Relaxed structures from a DFT study of Ge on Ga's site next to interstitial H in Ga2O3 (C2/m)

They can include metastable forms and reference structures, such as a clean host or a free molecule. Learned potentials proposed many of the starting structures, and made any amorphous part.

A periodic cell (Ga67GeHO102), relaxed in r2SCAN:
171
Lattice="-3.3555 -4.5596 -11.2827 -1.3864 -12.1589 5.6413 -10.8701 6.0794 -5.6413" pbc="T T T"
Ga -13.527 1.521 -15.263
O -13.065 -4.563 -13.482
O -13.053 -1.52 -13.49
O -13.061 1.522 -13.489
Ga -10.175 -3.022 -12.957
Ga -10.177 0.04 -12.944
O -9.185 -4.545 -12.655
O -9.194 -1.494 -12.662
Ga -13.41 -6.087 -12.333
Ga -13.409 -3.038 -12.333
Ga -13.404 -0.002 -12.332
O -11.515 -6.077 -11.661
O -11.516 -3.045 -11.665
O -5.39 -4.559 -11.637
O -11.515 0.005 -11.642
O -13.571 -7.602 -10.932
O -7.44 -6.081 -10.928
O -13.573 -4.57 -10.906
O -7.446 -3.039 -10.926
O -13.569 -1.522 -10.931
Ga -11.652 -7.639 -10.284
Ga -11.669 -4.554 -10.276
Ga -11.69 -10.647 -10.23
Ga -5.557 -6.083 -10.235
Ga -5.561 -3.038 -10.236
Ga -11.669 -1.513 -10.247
Ga -11.682 1.514 -10.236
O -9.748 -7.612 -9.938
O -3.647 -6.079 -9.908
O -9.764 -4.567 -9.9
O -9.759 -1.521 -9.918
O -9.774 1.514 -9.901
Ga -8.772 -9.128 -9.626
Ga -8.773 -6.09 -9.619
Ga -8.776 -3.042 -9.614
Ga -8.779 -0.003 -9.611
O -12.038 -12.157 -9.074
O -12.03 -9.118 -9.088
O -5.904 -7.607 -9.08
O -11.938 -6.149 -9.127
O -5.904 -4.561 -9.078
O -11.988 -3.023 -9.12
O -5.922 -1.519 -9.084
O -12.033 -0.005 -9.078
O -12.038 3.03 -9.075
O -8.254 -6.096 -7.86
O -8.27 -3.036 -7.852
O -8.336 -12.139 -7.841
O -8.378 -9.082 -7.835
O -8.324 -0.015 -7.837
H -12.603 -4.64 -7.605
Ga -5.443 -13.679 -7.289
Ga -5.445 -10.64 -7.307
Ga -11.585 -9.034 -7.312
Ga -5.447 -7.604 -7.304
Ge -11.68 -5.88 -7.348
Ga -5.418 -4.565 -7.311
Ga -11.599 -3.133 -7.312
Ga -5.473 -1.534 -7.308
Ga -11.562 -0.046 -7.304
Ga -11.566 3.016 -7.302
O -10.685 -7.415 -7.054
O -4.452 -12.158 -7.013
O -10.599 -10.574 -7.016
O -4.448 -9.123 -7.02
O -4.443 -6.089 -7.018
O -10.432 -4.6 -6.976
O -4.447 -3.036 -7.023
O -10.595 -1.586 -7.02
O -10.581 1.491 -7.016
O -10.58 4.544 -7.016
Ga -8.673 -13.668 -6.687
Ga -8.688 -10.617 -6.686
Ga -8.692 -7.559 -6.681
Ga -8.572 -4.567 -6.697
Ga -2.538 -3.038 -6.688
Ga -8.686 -1.539 -6.682
Ga -8.673 1.508 -6.682
O -6.788 -13.673 -5.998
O -6.791 -10.625 -6.009
O -12.909 -9.119 -5.999
O -6.777 -7.603 -5.998
O -12.896 -6.166 -5.961
O -6.745 -4.566 -5.994
O -6.787 -1.527 -5.991
O -6.784 1.516 -6.001
O -8.84 -12.142 -5.284
O -8.856 -9.092 -5.294
O -8.809 -6.098 -5.271
O -2.704 -4.561 -5.285
O -8.816 -3.042 -5.273
O -2.719 -1.525 -5.281
O -8.842 -0.008 -5.281
O -8.838 3.038 -5.282
Ga -6.955 -12.156 -4.599
Ga -6.949 -9.109 -4.607
Ga -13.068 -7.615 -4.583
Ga -6.93 -6.091 -4.582
Ga -6.941 -3.033 -4.583
Ga -6.948 -0.001 -4.603
Ga -6.949 3.038 -4.595
O -5.035 -15.196 -4.266
O -5.046 -12.172 -4.287
O -5.039 -9.108 -4.285
O -11.155 -7.61 -4.261
O -5.024 -6.084 -4.261
O -11.17 -4.566 -4.278
O -5.033 -3.043 -4.263
O -11.163 -1.524 -4.257
O -5.04 -0.001 -4.256
O -11.161 1.516 -4.265
Ga -4.037 -13.679 -3.984
Ga -4.077 -10.64 -3.995
Ga -10.169 -9.127 -3.967
Ga -4.029 -7.603 -3.98
Ga -10.168 -6.085 -3.989
Ga -4.035 -4.561 -3.978
Ga -10.169 -3.046 -3.989
Ga -4.048 -1.521 -3.973
Ga -10.171 -0.005 -3.973
Ga -10.172 3.039 -3.977
O -7.296 -10.631 -3.444
O -7.297 -7.603 -3.429
O -7.29 -4.563 -3.438
O -7.294 -1.513 -3.434
O -7.299 1.52 -3.442
O -3.57 -13.665 -2.207
O -3.763 -10.647 -2.193
O -9.701 -9.13 -2.197
O -3.572 -7.613 -2.203
O -9.71 -6.084 -2.211
O -3.571 -4.561 -2.205
O -9.709 -3.048 -2.212
O -3.57 -1.517 -2.204
O -3.575 1.528 -2.2
Ga -6.831 -10.637 -1.667
Ga -6.838 -7.592 -1.656
Ga -6.814 -4.556 -1.67
Ga -6.815 -1.507 -1.669
O -5.878 -12.177 -1.357
O -5.832 -6.079 -1.378
O -11.968 -4.565 -1.374
O -5.828 -3.033 -1.385
O -5.862 -9.109 -1.345
Ga -10.059 -4.565 -1.056
Ga -3.979 -12.175 -1.023
Ga -3.95 -9.115 -1.029
Ga -10.058 -7.604 -1.047
Ga -3.919 -6.084 -1.049
Ga -3.919 -3.039 -1.048
Ga -3.921 0.004 -1.043
O -8.174 -7.595 -0.353
O -2.033 -6.088 -0.36
O -8.159 -4.566 -0.373
O -2.032 -3.045 -0.359
O -2.052 -9.103 -0.317
O -4.091 -10.66 0.375
O -4.104 -7.6 0.361
O -10.222 -6.076 0.357
O -4.083 -4.568 0.355
Ga -2.204 -7.604 1.047
Ga -2.196 -4.565 1.041
Ga -2.221 -10.633 1.087
O -6.426 -9.122 1.385
O -6.422 -6.08 1.371
Ga -5.437 -10.642 1.674
Ga -5.435 -7.601 1.666
O -2.557 -12.166 2.217
O -2.571 -9.115 2.228
O -2.564 -6.08 2.205
Ga -2.085 -12.17 3.987
